Relaxed structures from a DFT study of the Frank partial of vacancy type in CdTe (F-43m)

They can include metastable forms and reference structures, such as a clean host or a free molecule. Learned potentials proposed many of the starting structures, and made any amorphous part.

A clean dipole's atoms and cell (154 Cd and 154 Te atoms), relaxed in r2SCAN:
308
Lattice="25.5075 -24.166 -2.3021 22.8277 24.166 2.0088 0 0 9.274" pbc="T T T"
Te 19.863 -2.289 -0.271
Te 35.504 -0.781 -0.261
Te 43.442 -0.464 -0.252
Te 35.68 -12.873 -0.153
Te 38.184 -8.463 -0.206
Cd 33.017 -8.376 -0.163
Cd 40.764 -7.22 -0.216
Te 33.145 -5.524 -0.16
Cd 27.655 -5.13 -0.151
Te 40.778 -4.349 -0.232
Cd 35.455 -3.738 -0.246
Cd 43.45 -3.323 -0.231
Te 27.662 -2.328 -0.205
Cd 22.501 -1.375 -0.236
Cd 30.305 -1.409 -0.176
Cd 30.325 -12.393 -0.099
Te 30.412 -9.557 -0.123
Cd 24.96 -8.864 -0.068
Te 24.989 -6.052 -0.108
Cd 24.79 -19.992 0.036
Te 24.872 -17.157 0.022
Cd 27.578 -16.241 -0.024
Te 27.656 -13.407 -0.046
Cd 22.204 -12.536 0.019
Te 22.255 -9.716 0.006
Cd 19.644 -5.065 -0.026
Te 11.322 -0.494 0.032
Cd 0.575 0.441 0.048
Te 22.059 -20.853 0.058
Cd 19.423 -16.106 0.068
Te 19.456 -13.258 0.095
Cd 14.151 -11.663 0.09
Te 14.058 -8.789 0.125
Cd 8.805 -7.221 0.104
Te 8.817 -4.348 0.14
Te 3.274 -0.468 0.057
Cd 8.67 0.49 0.106
Cd 16.856 -8.337 0.164
Cd 11.558 -3.445 0.234
Te 16.89 -5.518 0.485
Cd 32.669 2.154 1.002
Te 18.553 1.433 1.631
Te 15.919 -1.886 1.855
Te 39.43 -0.506 2.04
Te 26.241 1.394 2.049
Cd 28.883 2.268 1.969
Cd 21.153 2.395 1.968
Cd 36.81 -7.563 2.112
Te 36.83 -4.655 2.078
Cd 39.41 -3.406 2.086
Te 23.745 -2.335 2.086
Te 31.754 -2.087 2.134
Cd 26.389 -1.408 2.111
Cd 18.66 -1.312 2.055
Te 47.519 -0.459 2.073
Cd 36.771 0.509 2.079
Cd 44.821 0.464 2.068
Te 36.714 3.485 2.105
Cd 39.431 4.404 2.079
Te 28.767 5.075 2.097
Te 20.777 5.16 2.075
Cd 15.184 5.331 2.056
Cd 31.494 5.741 2.131
Cd 23.45 6.083 2.091
Te 39.511 7.295 2.08
Te 15.297 8.214 2.078
Te 23.4 8.888 2.093
Cd 34.352 8.936 2.087
Cd 17.881 9.46 2.085
Cd 26.107 9.746 2.1
Te 34.236 11.818 2.096
Te 17.959 12.311 2.092
Te 26.118 12.563 2.099
Cd 12.622 12.816 2.104
Cd 28.863 13.337 2.113
Cd 20.617 13.36 2.092
Te 20.675 16.2 2.086
Te 28.877 16.173 2.105
Cd 23.376 17.132 2.091
Te 23.418 19.969 2.082
Cd 26.147 20.85 2.098
Cd 31.627 -16.101 2.241
Te 31.705 -13.251 2.217
Cd 34.296 -12.036 2.167
Te 26.334 -9.725 2.249
Te 34.409 -9.17 2.155
Cd 29.005 -8.759 2.197
Te 29.044 -5.94 2.166
Cd 23.664 -5.137 2.213
Cd 31.673 -4.906 2.166
Cd 12.56 0.812 2.202
Te 12.755 3.753 2.151
Te 7.495 7.179 2.223
Cd 10.08 8.416 2.154
Te 31.534 8.544 2.154
Cd 28.885 -19.962 2.322
Te 28.956 -17.121 2.292
Cd 23.499 -16.263 2.342
Te 23.567 -13.435 2.335
Cd 26.272 -12.548 2.275
Cd 20.929 -8.783 2.327
Te 20.972 -5.98 2.291
Te 4.755 3.305 2.305
Cd 7.435 4.315 2.261
Te 26.175 -20.883 2.353
Te 20.765 -17.075 2.383
Te 15.404 -12.812 2.406
Cd 18.171 -12.207 2.421
Te 10.067 -8.347 2.421
Te 4.707 -4.229 2.412
Te 7.331 -0.494 2.419
Cd 4.65 0.454 2.375
Te 18.156 -9.373 2.476
Cd 12.805 -7.617 2.45
Cd 7.444 -3.364 2.45
Te 12.753 -4.718 2.565
Cd 33.442 0.202 2.637
Cd 15.568 -4.443 2.931
Te 14.93 0.069 3.527
Cd 17.045 1.941 3.902
Te 22.385 1.424 4.287
Te 30.207 1.395 4.307
Te 38.184 -8.463 4.431
Cd 40.764 -7.22 4.422
Te 40.778 -4.349 4.405
Cd 35.456 -3.739 4.391
Cd 43.45 -3.323 4.406
Te 19.863 -2.289 4.366
Te 27.662 -2.328 4.432
Cd 22.501 -1.375 4.401
Te 35.505 -0.782 4.376
Te 43.442 -0.464 4.385
Cd 40.761 0.517 4.361
Cd 25.01 2.374 4.364
Te 40.779 3.389 4.394
Cd 43.513 4.247 4.387
Te 16.674 4.695 4.361
Cd 35.618 4.844 4.429
Te 24.788 5.172 4.408
Cd 19.294 5.836 4.394
Cd 27.472 6.027 4.418
Te 35.585 7.758 4.406
Cd 38.31 8.489 4.4
Te 19.305 8.671 4.403
Te 27.459 8.833 4.42
Cd 13.919 9.065 4.4
Cd 21.971 9.681 4.411
Te 13.998 11.939 4.421
Te 30.19 12.349 4.433
Te 22.017 12.512 4.411
Cd 32.973 12.946 4.416
Cd 16.579 13.183 4.411
Cd 24.72 13.422 4.417
Te 16.63 16.041 4.405
Te 24.767 16.254 4.411
Cd 19.291 17.084 4.404
Cd 27.499 17.095 4.422
Te 19.321 19.93 4.391
Cd 22.028 20.861 4.398
Te 35.68 -12.873 4.484
Cd 30.325 -12.393 4.538
Te 30.412 -9.557 4.514
Cd 33.017 -8.376 4.474
Te 24.989 -6.052 4.529
Te 33.145 -5.524 4.478
Cd 27.654 -5.13 4.486
Cd 30.304 -1.409 4.461
Cd 11.371 4.659 4.478
Te 32.793 4.699 4.475
Te 11.461 7.548 4.47
Cd 30.207 9.523 4.473
Cd 27.578 -16.241 4.613
Te 27.656 -13.407 4.591
Te 22.255 -9.716 4.643
Cd 24.96 -8.864 4.569
Cd 19.644 -5.065 4.611
Te 8.797 3.38 4.58
Te 22.059 -20.853 4.695
Cd 24.789 -19.992 4.673
Te 24.872 -17.157 4.659
Cd 19.423 -16.106 4.705
Te 19.456 -13.258 4.732
Cd 22.204 -12.536 4.656
Cd 14.151 -11.663 4.727
Cd 8.805 -7.221 4.741
Te 3.274 -0.468 4.694
Te 11.323 -0.494 4.669
Cd 0.576 0.441 4.685
Cd 8.67 0.49 4.743
Te 14.058 -8.789 4.762
Cd 16.856 -8.337 4.801
Te 8.817 -4.348 4.778
Cd 11.558 -3.445 4.871
Te 16.89 -5.518 5.123
Cd 32.669 2.154 5.637
Te 18.553 1.433 6.268
Te 15.919 -1.885 6.493
Cd 28.883 2.268 6.607
Cd 21.153 2.395 6.605
Cd 36.81 -7.563 6.749
Te 36.83 -4.655 6.715
Cd 39.41 -3.406 6.723
Te 23.745 -2.335 6.723
Cd 26.389 -1.408 6.748
Cd 18.66 -1.312 6.692
Te 39.43 -0.506 6.677
Te 47.519 -0.459 6.71
Cd 36.771 0.509 6.717
Cd 44.821 0.464 6.705
Te 26.241 1.394 6.686
Te 36.714 3.485 6.742
Cd 39.431 4.404 6.716
Te 28.767 5.075 6.734
Te 20.777 5.16 6.712
Cd 15.184 5.332 6.693
Cd 23.45 6.083 6.728
Te 39.511 7.295 6.717
Te 15.297 8.214 6.715
Te 23.4 8.888 6.73
Cd 34.352 8.936 6.724
Cd 17.881 9.46 6.722
Cd 26.107 9.746 6.737
Te 34.236 11.818 6.733
Te 17.959 12.311 6.729
Te 26.118 12.563 6.736
Cd 12.622 12.816 6.741
Cd 20.617 13.36 6.73
Te 20.675 16.2 6.723
Te 28.877 16.173 6.742
Cd 23.376 17.132 6.728
Te 23.419 19.969 6.719
Cd 26.147 20.85 6.735
Cd 34.296 -12.036 6.804
Te 34.409 -9.17 6.792
Cd 29.005 -8.759 6.835
Te 29.044 -5.94 6.803
Cd 31.673 -4.907 6.803
Te 31.754 -2.087 6.771
Cd 12.561 0.812 6.839
Te 12.755 3.754 6.788
Cd 31.494 5.741 6.769
Cd 10.08 8.416 6.791
Te 31.534 8.544 6.792
Cd 28.863 13.337 6.75
Te 28.956 -17.121 6.93
Cd 31.627 -16.101 6.878
Te 31.705 -13.251 6.855
Cd 26.272 -12.548 6.912
Te 26.334 -9.725 6.886
Te 20.972 -5.98 6.928
Cd 23.664 -5.137 6.85
Te 4.755 3.305 6.942
Cd 7.436 4.315 6.898
Te 7.495 7.179 6.86
Te 26.175 -20.883 6.99
Cd 28.885 -19.962 6.959
Te 20.765 -17.075 7.02
Cd 23.499 -16.263 6.979
Te 23.567 -13.435 6.972
Te 15.404 -12.812 7.043
Cd 20.929 -8.783 6.964
Te 4.707 -4.229 7.049
Cd 4.65 0.454 7.012
Cd 18.171 -12.207 7.058
Te 18.156 -9.373 7.113
Te 10.067 -8.347 7.058
Cd 12.805 -7.617 7.088
Cd 7.444 -3.364 7.087
Te 7.331 -0.494 7.056
Te 12.753 -4.718 7.202
Cd 33.442 0.202 7.272
Cd 15.568 -4.443 7.568
Te 14.93 0.07 8.165
Cd 17.045 1.941 8.539
Te 22.385 1.424 8.924
Te 30.208 1.395 8.944
Cd 40.761 0.517 8.998
Cd 25.01 2.374 9.001
Te 40.779 3.389 9.031
Cd 43.513 4.247 9.024
Te 16.674 4.695 8.998
Te 24.787 5.172 9.045
Cd 19.294 5.836 9.031
Te 35.585 7.758 9.043
Cd 38.31 8.489 9.037
Te 19.305 8.671 9.04
Cd 13.919 9.065 9.037
Cd 21.971 9.681 9.048
Te 22.017 12.512 9.048
Cd 16.579 13.183 9.048
Te 16.63 16.041 9.042
Te 24.767 16.254 9.048
Cd 19.291 17.084 9.041
Te 19.321 19.93 9.028
Cd 22.028 20.861 9.035
Cd 11.371 4.659 9.115
Te 32.793 4.699 9.112
Cd 35.618 4.844 9.066
Cd 27.472 6.027 9.055
Te 11.461 7.548 9.107
Te 27.459 8.833 9.057
Cd 30.207 9.523 9.11
Te 13.998 11.939 9.058
Te 30.19 12.35 9.07
Cd 32.973 12.946 9.053
Cd 24.72 13.422 9.054
Cd 27.499 17.095 9.059
Te 8.797 3.38 9.217

A clean dipole's atoms and cell (154 Cd and 154 Te atoms), relaxed in r2SCAN:
308
Lattice="24.6131 -24.5181 -2.2518 23.3051 24.5181 2.2897 0 0 9.274" pbc="T T T"
Cd 24.856 -20.309 0.048
Te 24.969 -17.461 0.037
Cd 27.676 -16.584 0.032
Cd 19.636 -16.264 0.04
Te 27.748 -13.736 0.026
Te 19.663 -13.42 0.032
Cd 30.429 -12.801 0.018
Cd 22.389 -12.672 0.028
Te 30.484 -9.952 0.022
Te 22.413 -9.838 0.023
Cd 25.111 -9.008 0.021
Cd 33.096 -8.872 0.029
Cd 17.091 -8.52 0.01
Te 38.269 -8.465 0.023
Cd 9.057 -7.554 0.022
Cd 40.826 -7.106 0.035
Te 25.085 -6.178 0.021
Te 33.205 -6.024 0.029
Te 17.11 -5.687 -0.039
Cd 27.752 -5.297 0.02
Cd 19.843 -5.018 0.036
Te 9.087 -4.704 0.006
Te 40.866 -4.24 0.031
Cd 35.287 -4.017 0.031
Cd 3.859 -3.387 0.018
Cd 43.588 -3.234 0.037
Te 27.77 -2.478 0.025
Cd 30.42 -1.586 0.023
Cd 22.582 -1.344 0.024
Te 4.076 -0.533 0.015
Te 43.792 -0.388 0.033
Te 22.121 -21.148 0.052
Cd 14.356 -11.953 0.066
Te 14.332 -9.105 0.11
Te 19.895 -2.194 0.054
Cd 11.83 -4.01 0.176
Te 11.973 -1.283 0.828
Cd 34.259 -1.765 1.45
Te 15.927 -1.845 1.935
Cd 10.945 8.543 2.142
Cd 31.66 -5.298 2.243
Cd 8.48 4.119 2.24
Te 8.496 7.05 2.236
Te 11.139 11.426 2.228
Te 29.058 -17.5 2.342
Cd 31.754 -16.547 2.316
Te 23.686 -13.671 2.349
Te 31.822 -13.67 2.331
Cd 26.385 -12.818 2.341
Cd 18.376 -12.387 2.349
Cd 34.377 -12.384 2.334
Te 26.417 -9.98 2.343
Te 18.383 -9.55 2.327
Te 34.577 -9.493 2.34
Cd 29.097 -9.098 2.34
Cd 21.116 -8.851 2.342
Te 10.318 -8.633 2.345
Cd 36.848 -7.64 2.297
Te 29.045 -6.271 2.336
Te 21.137 -6.023 2.337
Cd 23.823 -5.18 2.346
Cd 15.824 -4.675 2.277
Te 36.952 -4.682 2.285
Te 5.185 -4.37 2.337
Cd 7.933 -3.506 2.319
Te 23.854 -2.355 2.34
Te 8.153 -0.636 2.263
Te 39.666 -0.331 2.304
Cd 5.488 0.372 2.342
Te 34.752 0.798 2.317
Cd 29.354 2.197 2.311
Te 5.739 3.235 2.283
Te 37.381 4.108 2.308
Cd 40.128 4.677 2.348
Te 29.405 5.004 2.337
Te 21.463 5.249 2.332
Cd 15.949 5.922 2.304
Cd 24.151 6.131 2.328
Te 40.208 7.542 2.343
Te 32.158 8.468 2.336
Te 16.124 8.749 2.288
Te 24.135 8.958 2.316
Cd 34.915 9.129 2.33
Cd 26.845 9.799 2.323
Cd 18.75 9.88 2.307
Te 34.893 11.971 2.324
Te 26.863 12.628 2.312
Te 18.813 12.721 2.299
Cd 13.467 13.164 2.27
Cd 29.603 13.382 2.314
Cd 21.502 13.694 2.306
Te 29.622 16.224 2.314
Te 21.581 16.534 2.298
Cd 24.301 17.43 2.304
Te 24.423 20.27 2.297
Te 26.245 -21.234 2.363
Cd 20.736 -20.199 2.365
Te 20.896 -17.336 2.359
Cd 23.613 -16.519 2.354
Te 15.626 -13.033 2.38
Cd 13.082 -8.011 2.446
Cd 39.598 -3.18 2.362
Te 31.71 -2.507 2.37
Cd 26.523 -1.476 2.35
Cd 18.642 -1.213 2.394
Cd 45.194 0.522 2.354
Te 26.664 1.336 2.356
Cd 21.243 2.436 2.425
Te 13.885 4.033 2.432
Cd 32.172 5.63 2.387
Te 13.062 -5.171 2.513
Te 18.529 1.6 2.573
Cd 37.456 1.362 3.321
Cd 14.315 -1.365 4.076
Cd 12.122 5.012 4.351
Cd 9.69 0.177 4.506
Te 12.3 7.888 4.53
Cd 30.425 -12.808 4.645
Cd 33.089 -8.849 4.641
Cd 17.094 -8.534 4.644
Te 17.113 -5.705 4.593
Te 9.107 -4.677 4.647
Cd 1.392 0.437 4.638
Te 9.869 3.222 4.573
Cd 4.37 4.161 4.613
Te 17.544 5.336 4.61
Te 36.169 8.062 4.646
Te 28.138 8.806 4.64
Te 20.149 9.046 4.626
Cd 14.688 9.515 4.579
Cd 30.886 9.52 4.644
Cd 22.842 9.95 4.631
Te 14.843 12.388 4.601
Te 30.877 12.355 4.639
Te 22.861 12.776 4.622
Cd 33.63 13.041 4.64
Cd 17.438 13.618 4.607
Cd 25.577 13.64 4.629
Te 17.544 16.476 4.612
Te 25.638 16.473 4.623
Cd 28.374 17.301 4.633
Cd 20.237 17.475 4.617
Te 20.335 20.319 4.606
Cd 23.07 21.224 4.614
Te 23.273 24.068 4.61
Te 22.119 -21.148 4.68
Cd 24.854 -20.31 4.676
Te 24.97 -17.463 4.669
Cd 27.677 -16.585 4.655
Cd 19.636 -16.26 4.676
Te 27.745 -13.738 4.657
Te 19.665 -13.415 4.67
Cd 22.39 -12.664 4.669
Cd 14.356 -11.969 4.704
Te 30.485 -9.959 4.653
Te 22.412 -9.829 4.667
Te 14.336 -9.123 4.746
Cd 25.111 -8.999 4.662
Te 38.201 -8.415 4.667
Cd 9.074 -7.535 4.66
Cd 40.788 -7.125 4.674
Te 25.105 -6.168 4.665
Te 33.001 -6.007 4.654
Cd 27.781 -5.29 4.665
Cd 19.846 -5.051 4.651
Cd 35.538 -4.911 4.66
Te 40.878 -4.25 4.67
Cd 3.86 -3.383 4.653
Cd 43.603 -3.235 4.675
Te 27.793 -2.472 4.669
Te 19.933 -2.23 4.663
Cd 30.421 -1.495 4.666
Cd 22.606 -1.352 4.663
Te 4.079 -0.53 4.661
Te 43.776 -0.389 4.668
Cd 41.058 0.546 4.663
Te 30.591 1.269 4.677
Te 22.689 1.467 4.662
Cd 33.388 1.668 4.669
Cd 25.378 2.339 4.658
Te 41.325 3.468 4.658
Te 33.465 4.536 4.653
Te 25.417 5.157 4.657
Cd 36.248 5.22 4.651
Cd 28.118 5.984 4.653
Cd 20.228 6.233 4.657
Cd 38.941 8.631 4.659
Cd 11.83 -3.944 4.836
Cd 17.417 2.603 5.041
Te 11.995 -1.156 5.459
Cd 37.462 1.363 5.997
Te 14.594 2.223 6.14
Te 15.897 -1.869 6.557
Te 13.714 4.796 6.797
Cd 34.334 -12.318 6.947
Cd 15.822 -4.689 6.905
Te 8.178 -0.633 6.903
Te 5.754 3.237 6.934
Cd 8.495 4.152 6.906
Cd 32.168 5.624 6.918
Te 8.49 7.065 6.904
Cd 10.958 8.52 6.937
Te 16.147 8.925 6.924
Cd 18.806 9.953 6.942
Te 11.163 11.411 6.918
Te 18.832 12.777 6.93
Cd 13.465 13.201 6.925
Cd 21.528 13.715 6.941
Te 21.595 16.551 6.935
Cd 24.314 17.438 6.942
Te 24.425 20.277 6.934
Te 26.23 -21.235 6.998
Cd 20.765 -20.186 7.003
Te 29.032 -17.501 6.981
Te 20.905 -17.325 6.995
Cd 23.624 -16.515 6.989
Cd 31.714 -16.539 6.961
Te 23.693 -13.669 6.984
Te 31.808 -13.66 6.968
Te 15.63 -13.03 7.022
Cd 26.393 -12.819 6.979
Cd 18.379 -12.38 6.988
Te 26.423 -9.981 6.977
Te 18.383 -9.543 6.971
Te 34.557 -9.447 6.968
Cd 29.105 -9.102 6.973
Cd 21.114 -8.833 6.986
Te 10.313 -8.642 6.982
Cd 36.848 -7.623 7.03
Te 29.054 -6.275 6.986
Te 21.123 -6.004 6.984
Cd 23.812 -5.175 6.977
Te 36.945 -4.669 7.04
Te 5.182 -4.369 6.973
Cd 7.927 -3.503 6.962
Cd 39.596 -3.177 6.974
Te 31.715 -2.517 6.955
Te 23.851 -2.348 6.988
Cd 26.522 -1.463 6.982
Cd 18.62 -1.309 6.98
Te 39.667 -0.328 7.024
Cd 5.508 0.374 6.982
Cd 45.191 0.522 6.983
Te 34.763 0.793 7.01
Te 26.607 1.351 7.008
Cd 29.305 2.195 7.025
Cd 21.537 2.463 7.023
Te 37.381 4.112 6.998
Cd 40.13 4.68 6.968
Te 29.4 5 6.97
Te 21.475 5.273 6.992
Cd 16.296 6.15 6.966
Cd 24.156 6.159 6.98
Te 40.208 7.545 6.975
Te 32.154 8.463 6.953
Te 24.143 8.98 6.955
Cd 34.911 9.122 6.961
Cd 26.855 9.812 6.956
Te 34.89 11.965 6.958
Te 26.87 12.64 6.95
Cd 29.61 13.397 6.961
Te 29.636 16.24 6.954
Cd 13.076 -8.023 7.068
Cd 31.672 -5.31 7.076
Te 13.059 -5.184 7.124
Te 18.886 1.496 7.119
Cd 34.261 -1.77 7.875
Cd 14.379 -1.088 8.763
Te 14.772 1.75 8.851
Cd 9.733 0.131 9.17
Te 9.899 3.15 9.204
Cd 4.35 4.159 9.241
Te 12.444 7.641 9.18
Te 14.855 12.368 9.233
Te 17.544 16.471 9.24
Te 20.335 20.318 9.249
Te 23.269 24.067 9.243
Cd 1.387 0.435 9.271
Cd 41.113 0.632 9.302
Te 30.66 1.21 9.293
Cd 33.444 1.879 9.296
Cd 25.339 2.331 9.347
Te 41.347 3.518 9.295
Te 33.402 4.679 9.29
Te 17.517 5.238 9.305
Te 25.435 5.151 9.29
Cd 36.184 5.246 9.29
Cd 28.137 5.995 9.29
Cd 20.156 6.226 9.305
Te 36.179 8.086 9.284
Cd 38.956 8.632 9.298
Te 28.137 8.813 9.278
Te 20.14 9.04 9.264
Cd 14.674 9.491 9.263
Cd 30.894 9.491 9.281
Cd 22.835 9.944 9.275
Te 30.879 12.333 9.274
Te 22.855 12.772 9.264
Cd 33.627 13.031 9.275
Cd 17.445 13.612 9.257
Cd 25.572 13.636 9.269
Te 25.637 16.471 9.262
Cd 28.373 17.303 9.271
Cd 20.236 17.474 9.251
Cd 23.071 21.223 9.253
Te 22.646 1.474 9.411
Cd 17.483 2.42 9.364
Cd 12.376 4.59 9.418
